Relaxed structures from a DFT study of interstitial Ta at the Frank partial of interstitial type in Si (Fd-3m)

They can include metastable forms and reference structures, such as a clean host or a free molecule. Learned potentials proposed many of the starting structures, and made any amorphous part.

The defect in the dipole's cell (Si624Ta, charge +1), relaxed in r2SCAN:
625
Lattice="20.0514 -20.3168 -0.0005 20.2121 20.3168 -0.0013 0 0 15.3992" pbc="T T T"
Si 25.352 -12.419 0.017
Si 25.365 -10.081 0.046
Si 18.646 -9.76 0.025
Si 14.146 -9.116 0.017
Si 20.895 -9.027 0.037
Si 14.15 -6.735 0.05
Si 30.128 4.458 0.015
Si 25.574 6.814 0.038
Si 18.802 9.02 0.033
Si 25.586 9.208 0.005
Si 21.049 9.775 0.016
Si 14.323 10.044 0.049
Si 14.33 12.39 0.015
Si 27.652 -9.571 0.084
Si 27.645 -7.201 0.086
Si 20.913 -6.678 0.069
Si 29.925 -6.685 0.064
Si 23.192 -6.02 0.079
Si 16.386 -5.88 0.067
Si 29.94 -4.33 0.059
Si 23.221 -3.65 0.109
Si 16.397 -3.505 0.112
Si 25.518 -3.012 0.114
Si 11.803 -2.801 0.123
Si 18.678 -2.733 0.113
Si 21.06 2.751 0.11
Si 28.071 3.29 0.081
Si 23.342 3.537 0.1
Si 16.465 3.6 0.127
Si 23.346 5.921 0.057
Si 16.505 5.974 0.088
Si 9.781 6.542 0.121
Si 18.784 6.668 0.068
Si 12.049 7.116 0.105
Si 12.045 9.492 0.081
Si 25.389 -0.576 0.193
Si 18.728 -0.362 0.174
Si 21.006 0.379 0.164
Si 14.176 2.888 0.157
Si 9.759 4.149 0.172
Si 14.183 0.471 0.272
Si 27.672 -0.671 0.413
Si 11.917 -0.293 0.427
Si 29.273 1.326 0.571
Si 8.279 -1.329 1.477
Si 5.99 -1.13 1.606
Si 33.526 1.186 1.641
Si 33.577 -1.074 1.723
Si 5.934 1.129 1.662
Si 22.049 18.354 1.747
Si 19.713 -19.146 1.773
Si 8.497 -3.619 1.849
Si 35.716 -1.915 1.77
Si 3.821 1.953 1.753
Si 37.779 1.987 1.765
Si 22.113 16.014 1.844
Si 19.898 19.161 1.772
Si 24.111 -16.068 1.88
Si 17.554 -15.987 1.866
Si 19.751 -15.202 1.874
Si 26.44 -13.268 1.942
Si 13.106 -13.126 1.91
Si 19.753 -12.871 1.911
Si 15.29 -12.189 1.917
Si 21.989 -12.152 1.924
Si 15.289 -9.836 1.943
Si 10.818 -9.528 1.912
Si 10.858 -7.157 1.901
Si 6.376 -4.746 1.85
Si 33.311 -4.741 1.901
Si 35.595 -4.231 1.87
Si 31.258 1.566 1.922
Si 6.358 4.727 1.903
Si 33.359 4.874 1.906
Si 28.854 7.29 1.925
Si 22.201 9.038 1.943
Si 28.886 9.659 1.916
Si 24.425 9.907 1.927
Si 17.699 12.153 1.917
Si 24.428 12.264 1.892
Si 19.931 12.887 1.899
Si 13.241 13.244 1.941
Si 26.608 13.248 1.877
Si 19.92 15.219 1.861
Si 28.742 -10.473 2.015
Si 22.012 -9.818 1.958
Si 24.289 -9.204 1.974
Si 17.517 -9 1.955
Si 31 -7.55 2.009
Si 24.317 -6.842 2
Si 17.531 -6.641 1.989
Si 26.601 -6.242 2.015
Si 12.986 -6.008 1.979
Si 19.794 -5.877 1.999
Si 26.692 -3.843 2.026
Si 12.974 -3.578 2.038
Si 19.831 -3.513 2.033
Si 29.009 -3.263 1.99
Si 22.122 -2.79 2.041
Si 15.239 -2.729 2.045
Ta 29.596 -0.668 2.015
Si 24.525 2.747 2.009
Si 19.905 3.53 2.032
Si 31.207 3.878 2.012
Si 19.93 5.894 1.995
Si 26.736 6.109 1.976
Si 13.116 6.189 2.034
Si 22.192 6.674 1.979
Si 15.395 6.817 2.01
Si 8.696 7.47 2.032
Si 15.413 9.181 1.976
Si 17.686 9.816 1.954
Si 10.961 10.398 2.01
Si 22.155 -0.408 2.093
Si 24.434 0.34 2.139
Si 17.587 0.423 2.108
Si 17.614 2.798 2.053
Si 10.795 3.146 2.131
Si 26.78 3.673 2.051
Si 13.078 3.786 2.073
Si 15.317 -0.337 2.168
Si 10.871 0.714 2.428
Si 8.811 -0.063 3.34
Si 5.005 -1.916 3.552
Si 32.363 -1.561 3.628
Si 7.133 1.596 3.583
Si 34.599 1.971 3.568
Si 20.73 -18.342 3.701
Si 2.846 -1.155 3.66
Si 36.771 -1.132 3.681
Si 2.817 1.156 3.678
Si 36.756 1.184 3.672
Si 18.866 18.36 3.692
Si 20.824 -16.001 3.793
Si 23.042 -15.269 3.807
Si 16.485 -15.208 3.805
Si 23.076 -12.958 3.846
Si 16.444 -12.884 3.835
Si 18.657 -12.086 3.842
Si 11.963 -10.179 3.843
Si 7.568 -7.66 3.812
Si 9.708 -6.51 3.817
Si 5.169 -4.202 3.766
Si 9.723 -4.125 3.798
Si 32.226 -3.884 3.829
Si 7.443 3.875 3.824
Si 34.53 4.263 3.812
Si 32.139 7.782 3.838
Si 27.738 10.298 3.841
Si 21.047 12.116 3.827
Si 23.257 12.931 3.813
Si 16.605 12.959 3.835
Si 16.624 15.277 3.793
Si 23.214 15.252 3.773
Si 18.838 16.015 3.779
Si 25.356 -12.409 3.867
Si 25.373 -10.069 3.897
Si 18.662 -9.745 3.875
Si 27.659 -9.553 3.935
Si 14.13 -9.132 3.871
Si 20.912 -9.003 3.887
Si 27.657 -7.176 3.941
Si 14.143 -6.746 3.902
Si 20.943 -6.651 3.917
Si 23.226 -5.968 3.924
Si 16.381 -5.885 3.918
Si 23.297 -3.587 3.947
Si 25.601 -2.883 3.941
Si 30.804 0.314 3.903
Si 23.36 3.531 3.937
Si 29.94 4.313 3.907
Si 23.349 5.917 3.904
Si 16.506 5.974 3.937
Si 18.785 6.668 3.917
Si 29.982 6.679 3.869
Si 25.572 6.824 3.9
Si 18.803 9.019 3.881
Si 25.584 9.215 3.86
Si 12.045 9.494 3.934
Si 21.05 9.774 3.865
Si 14.324 10.043 3.898
Si 14.331 12.388 3.864
Si 29.925 -6.627 3.955
Si 29.936 -4.247 3.955
Si 16.396 -3.508 3.961
Si 11.802 -2.8 3.973
Si 18.678 -2.734 3.962
Si 25.71 -0.453 4.01
Si 18.734 -0.363 4.022
Si 28.07 0.342 3.961
Si 21.016 0.377 4.01
Si 21.072 2.751 3.953
Si 14.177 2.886 4.006
Si 27.947 2.877 3.978
Si 16.465 3.599 3.975
Si 9.759 4.149 4.022
Si 9.781 6.541 3.973
Si 12.048 7.117 3.956
Si 14.181 0.47 4.12
Si 11.915 -0.293 4.276
Si 8.273 -1.328 5.328
Si 5.984 -1.129 5.456
Si 33.653 -1.098 5.544
Si 5.928 1.13 5.514
Si 33.776 1.167 5.542
Si 19.708 -19.144 5.618
Si 35.77 -1.944 5.605
Si 3.815 1.954 5.605
Si 37.773 1.989 5.614
Si 22.043 18.355 5.591
Si 19.889 19.161 5.613
Si 24.111 -16.067 5.729
Si 17.566 -15.986 5.722
Si 19.76 -15.199 5.726
Si 6.374 -4.743 5.703
Si 33.326 -4.736 5.748
Si 35.616 -4.25 5.723
Si 8.496 -3.617 5.7
Si 31.544 1.54 5.694
Si 33.344 4.859 5.743
Si 24.426 12.265 5.744
Si 19.932 12.886 5.747
Si 26.605 13.252 5.731
Si 19.92 15.218 5.707
Si 22.112 16.015 5.69
Si 26.442 -13.265 5.79
Si 13.106 -13.142 5.756
Si 19.76 -12.868 5.762
Si 15.289 -12.193 5.764
Si 21.995 -12.145 5.774
Si 15.289 -9.841 5.791
Si 22.019 -9.809 5.808
Si 10.812 -9.532 5.766
Si 24.295 -9.188 5.822
Si 17.518 -8.999 5.803
Si 10.857 -7.16 5.753
Si 24.322 -6.823 5.847
Si 17.535 -6.64 5.836
Si 12.984 -6.01 5.83
Si 19.8 -5.873 5.844
Si 31.206 3.82 5.788
Si 6.358 4.729 5.751
Si 19.931 5.893 5.843
Si 26.73 6.081 5.825
Si 22.193 6.671 5.827
Si 28.826 7.292 5.793
Si 22.201 9.035 5.792
Si 15.415 9.18 5.824
Si 28.881 9.659 5.774
Si 17.687 9.817 5.802
Si 24.422 9.908 5.782
Si 17.7 12.154 5.763
Si 13.246 13.249 5.785
Si 28.745 -10.467 5.863
Si 31.005 -7.54 5.862
Si 26.603 -6.212 5.861
Si 26.651 -3.797 5.877
Si 12.973 -3.579 5.888
Si 19.842 -3.509 5.875
Si 28.929 -3.157 5.901
Si 22.139 -2.785 5.873
Si 15.238 -2.73 5.893
Si 22.203 -0.408 5.913
Si 24.502 0.344 5.919
Si 24.506 2.748 5.874
Si 17.617 2.797 5.899
Si 19.909 3.529 5.876
Si 26.747 3.64 5.877
Si 13.079 3.783 5.922
Si 13.118 6.185 5.882
Si 15.396 6.816 5.859
Si 8.697 7.474 5.881
Si 10.963 10.404 5.863
Si 15.316 -0.339 6.015
Si 17.585 0.422 5.952
Si 10.796 3.145 5.981
Si 28.863 -0.682 6.152
Si 10.871 0.712 6.278
Si 8.81 -0.062 7.189
Si 30.825 0.08 7.332
Si 4.996 -1.911 7.403
Si 7.131 1.596 7.432
Si 32.508 -1.577 7.498
Si 2.834 -1.154 7.511
Si 36.785 -1.141 7.536
Si 2.805 1.157 7.529
Si 34.694 1.961 7.498
Si 18.877 18.354 7.544
Si 20.715 -18.343 7.556
Si 20.827 -16.002 7.645
Si 5.165 -4.197 7.616
Si 9.722 -4.126 7.648
Si 36.828 1.172 7.561
Si 23.211 15.256 7.622
Si 18.848 16.011 7.631
Si 23.045 -15.269 7.658
Si 16.477 -15.209 7.65
Si 23.079 -12.956 7.695
Si 16.443 -12.888 7.683
Si 25.359 -12.405 7.715
Si 18.655 -12.089 7.69
Si 11.961 -10.195 7.69
Si 25.376 -10.063 7.744
Si 18.659 -9.749 7.724
Si 14.126 -9.141 7.718
Si 20.907 -9.008 7.735
Si 7.565 -7.662 7.666
Si 14.142 -6.752 7.749
Si 9.706 -6.511 7.667
Si 32.245 -3.877 7.669
Si 7.442 3.875 7.672
Si 29.954 4.241 7.717
Si 34.524 4.255 7.653
Si 29.985 6.625 7.698
Si 25.569 6.808 7.746
Si 32.13 7.762 7.679
Si 18.803 9.019 7.73
Si 25.582 9.204 7.711
Si 21.049 9.773 7.714
Si 14.326 10.043 7.745
Si 27.732 10.295 7.696
Si 21.046 12.116 7.676
Si 14.335 12.389 7.709
Si 23.253 12.936 7.662
Si 16.611 12.954 7.687
Si 16.636 15.269 7.65
Si 27.662 -9.543 7.78
Si 27.659 -7.161 7.782
Si 20.933 -6.657 7.765
Si 29.922 -6.586 7.784
Si 23.213 -5.976 7.774
Si 16.38 -5.888 7.764
Si 29.937 -4.183 7.799
Si 23.261 -3.599 7.802
Si 16.396 -3.51 7.807
Si 25.549 -2.896 7.81
Si 11.802 -2.801 7.823
Si 18.679 -2.736 7.803
Si 21.025 0.374 7.832
Si 21.06 2.748 7.805
Si 27.912 2.847 7.807
Si 23.338 3.529 7.793
Si 16.47 3.598 7.824
Si 23.343 5.914 7.757
Si 16.508 5.972 7.786
Si 9.782 6.539 7.82
Si 18.786 6.667 7.766
Si 12.05 7.109 7.802
Si 12.049 9.483 7.776
Si 25.55 -0.47 7.91
Si 18.74 -0.365 7.857
Si 14.18 2.885 7.855
Si 9.758 4.147 7.871
Si 27.809 0.305 8.032
Si 14.182 0.469 7.968
Si 11.916 -0.294 8.126
Si 8.271 -1.327 9.175
Si 5.981 -1.129 9.305
Si 31.35 1.376 9.289
Si 33.702 -1.105 9.428
Si 5.926 1.131 9.363
Si 33.64 1.158 9.364
Si 22.04 18.355 9.448
Si 19.723 -19.148 9.495
Si 8.494 -3.615 9.549
Si 35.808 -1.946 9.477
Si 3.812 1.952 9.454
Si 37.792 1.984 9.505
Si 22.116 16.015 9.544
Si 19.885 19.158 9.474
Si 24.11 -16.069 9.58
Si 17.562 -15.99 9.567
Si 19.756 -15.202 9.574
Si 26.44 -13.268 9.638
Si 13.09 -13.179 9.595
Si 19.757 -12.872 9.61
Si 15.273 -12.212 9.609
Si 21.991 -12.151 9.623
Si 15.28 -9.856 9.638
Si 10.812 -9.54 9.611
Si 10.858 -7.165 9.599
Si 6.371 -4.738 9.551
Si 33.325 -4.745 9.592
Si 35.615 -4.251 9.571
Si 31.196 3.687 9.594
Si 6.357 4.727 9.601
Si 33.316 4.811 9.58
Si 28.838 7.257 9.628
Si 22.198 9.036 9.643
Si 28.887 9.635 9.615
Si 24.418 9.913 9.625
Si 17.702 12.151 9.615
Si 24.422 12.269 9.591
Si 19.933 12.885 9.598
Si 13.25 13.242 9.633
Si 26.601 13.258 9.579
Si 19.926 15.217 9.56
Si 28.743 -10.473 9.706
Si 22.012 -9.816 9.656
Si 24.288 -9.2 9.67
Si 17.509 -9.01 9.65
Si 31.009 -7.555 9.677
Si 24.309 -6.837 9.695
Si 17.525 -6.65 9.684
Si 26.591 -6.233 9.709
Si 12.984 -6.013 9.677
Si 19.787 -5.884 9.692
Si 26.624 -3.825 9.724
Si 12.974 -3.581 9.736
Si 19.82 -3.521 9.726
Si 22.107 -2.797 9.728
Si 15.24 -2.731 9.741
Si 24.485 2.744 9.73
Si 19.908 3.528 9.731
Si 26.742 3.614 9.726
Si 19.929 5.892 9.695
Si 26.73 6.065 9.674
Si 13.119 6.183 9.731
Si 22.19 6.671 9.679
Si 15.397 6.814 9.707
Si 8.695 7.469 9.728
Si 15.416 9.177 9.671
Si 17.688 9.814 9.653
Si 10.963 10.393 9.693
Si 28.904 -3.196 9.757
Si 22.126 -0.419 9.775
Si 24.385 0.342 9.797
Si 17.591 0.421 9.795
Si 17.616 2.796 9.753
Si 10.796 3.144 9.829
Si 13.08 3.782 9.771
Si 15.32 -0.339 9.861
Si 28.813 -0.742 10.039
Si 10.872 0.712 10.127
Si 8.811 -0.063 11.037
Si 30.79 0.081 11.122
Si 4.999 -1.912 11.255
Si 32.468 -1.587 11.333
Si 7.134 1.596 11.28
Si 34.574 1.942 11.332
Si 20.733 -18.346 11.419
Si 2.838 -1.155 11.365
Si 36.785 -1.141 11.411
Si 2.82 1.155 11.388
Si 36.74 1.172 11.405
Si 18.878 18.357 11.414
Si 20.821 -16.005 11.496
Si 23.039 -15.274 11.508
Si 16.469 -15.221 11.495
Si 23.072 -12.963 11.545
Si 16.434 -12.898 11.527
Si 18.646 -12.099 11.537
Si 11.963 -10.199 11.534
Si 7.567 -7.66 11.506
Si 9.707 -6.508 11.511
Si 5.166 -4.198 11.469
Si 9.724 -4.124 11.495
Si 32.235 -3.895 11.51
Si 7.442 3.876 11.522
Si 29.979 4.193 11.54
Si 34.513 4.243 11.493
Si 30.003 6.594 11.533
Si 32.134 7.755 11.519
Si 27.735 10.299 11.528
Si 21.045 12.117 11.528
Si 23.254 12.934 11.514
Si 16.611 12.952 11.538
Si 16.637 15.268 11.497
Si 23.212 15.255 11.476
Si 18.847 16.012 11.481
Si 25.353 -12.418 11.564
Si 25.366 -10.079 11.592
Si 18.649 -9.759 11.571
Si 27.653 -9.569 11.626
Si 14.126 -9.144 11.565
Si 20.897 -9.021 11.583
Si 27.646 -7.197 11.625
Si 14.141 -6.754 11.598
Si 20.918 -6.672 11.613
Si 29.923 -6.668 11.605
Si 23.195 -6 11.623
Si 16.377 -5.891 11.614
Si 29.941 -4.301 11.594
Si 23.232 -3.625 11.649
Si 23.344 5.919 11.61
Si 16.506 5.974 11.637
Si 18.784 6.667 11.617
Si 25.567 6.826 11.58
Si 12.049 7.111 11.649
Si 18.802 9.02 11.583
Si 25.581 9.216 11.551
Si 12.048 9.485 11.62
Si 21.048 9.775 11.565
Si 14.327 10.036 11.593
Si 14.337 12.379 11.556
Si 16.392 -3.513 11.66
Si 25.516 -2.945 11.658
Si 11.804 -2.8 11.671
Si 18.672 -2.738 11.658
Si 25.466 -0.517 11.738
Si 18.719 -0.366 11.717
Si 20.992 0.375 11.699
Si 21.062 2.75 11.664
Si 27.92 2.811 11.652
Si 14.178 2.886 11.706
Si 23.348 3.533 11.656
Si 16.466 3.598 11.675
Si 9.759 4.147 11.72
Si 9.781 6.54 11.669
Si 14.186 0.469 11.817
Si 27.697 0.231 11.851
Si 11.919 -0.293 11.974
Si 8.276 -1.328 13.025
Si 5.987 -1.129 13.155
Si 5.939 1.131 13.215
Si 33.568 1.15 13.242
Si 31.262 1.355 13.156
Si 19.697 -19.147 13.333
Si 35.766 -1.943 13.335
Si 33.641 -1.113 13.28
Si 3.827 1.953 13.307
Si 37.756 1.98 13.333
Si 22.045 18.355 13.303
Si 19.891 19.16 13.333
Si 24.111 -16.067 13.429
Si 17.546 -15.994 13.419
Si 19.743 -15.211 13.425
Si 13.094 -13.171 13.439
Si 10.857 -7.159 13.445
Si 33.332 -4.762 13.425
Si 6.375 -4.744 13.401
Si 35.615 -4.253 13.417
Si 8.498 -3.618 13.398
Si 33.322 4.815 13.42
Si 28.887 9.649 13.448
Si 24.426 12.265 13.442
Si 26.606 13.251 13.427
Si 19.92 15.219 13.413
Si 22.112 16.015 13.395
Si 26.439 -13.268 13.489
Si 19.743 -12.882 13.46
Si 15.277 -12.211 13.455
Si 21.977 -12.168 13.473
Si 15.282 -9.854 13.486
Si 21.992 -9.839 13.506
Si 10.816 -9.532 13.453
Si 24.265 -9.236 13.52
Si 17.51 -9.011 13.5
Si 31.01 -7.571 13.53
Si 24.272 -6.885 13.544
Si 17.525 -6.65 13.535
Si 12.986 -6.01 13.526
Si 19.787 -5.886 13.545
Si 28.857 -3.446 13.519
Si 26.766 3.672 13.528
Si 31.202 3.697 13.459
Si 6.357 4.727 13.451
Si 19.928 5.894 13.546
Si 26.733 6.106 13.503
Si 22.189 6.675 13.529
Si 28.855 7.278 13.452
Si 22.199 9.039 13.493
Si 15.413 9.18 13.525
Si 17.686 9.817 13.505
Si 24.423 9.908 13.477
Si 10.964 10.383 13.545
Si 17.699 12.154 13.469
Si 19.931 12.887 13.45
Si 13.249 13.228 13.477
Si 28.741 -10.475 13.559
Si 26.548 -6.315 13.556
Si 26.566 -3.938 13.559
Si 12.973 -3.579 13.586
Si 19.82 -3.522 13.58
Si 22.109 -2.802 13.584
Si 15.239 -2.73 13.593
Si 22.118 -0.419 13.631
Si 24.379 0.334 13.64
Si 24.511 2.745 13.595
Si 17.612 2.797 13.603
Si 19.903 3.53 13.582
Si 13.079 3.785 13.621
Si 13.117 6.188 13.582
Si 15.396 6.817 13.559
Si 8.695 7.468 13.579
Si 28.609 -1.103 13.68
Si 15.315 -0.338 13.717
Si 17.585 0.422 13.655
Si 10.796 3.145 13.68
Si 10.875 0.713 13.976
Si 30.518 -0.276 14.678
Si 8.816 -0.065 14.887
Si 5.007 -1.914 15.103
Si 7.141 1.596 15.133
Si 32.415 -1.636 15.192
Si 2.848 -1.155 15.213
Si 2.816 1.156 15.228
Si 36.735 1.177 15.248
Si 34.573 1.962 15.163
Si 20.728 -18.344 15.253
Si 20.821 -16.004 15.344
Si 16.459 -15.217 15.349
Si 5.168 -4.2 15.316
Si 9.725 -4.127 15.346
Si 32.235 -3.943 15.344
Si 36.767 -1.137 15.257
Si 34.496 4.257 15.35
Si 23.213 15.253 15.324
Si 18.838 16.015 15.333
Si 18.864 18.359 15.261
Si 23.039 -15.274 15.358
Si 23.071 -12.963 15.395
Si 16.429 -12.894 15.381
Si 18.643 -12.099 15.389
Si 11.986 -10.142 15.384
Si 7.571 -7.668 15.356
Si 9.709 -6.513 15.362
Si 7.443 3.876 15.373
Si 30.066 6.777 15.382
Si 32.194 7.837 15.371
Si 27.742 10.287 15.38
Si 21.046 12.117 15.378
Si 23.256 12.933 15.363
Si 16.605 12.959 15.391
Si 16.625 15.276 15.354
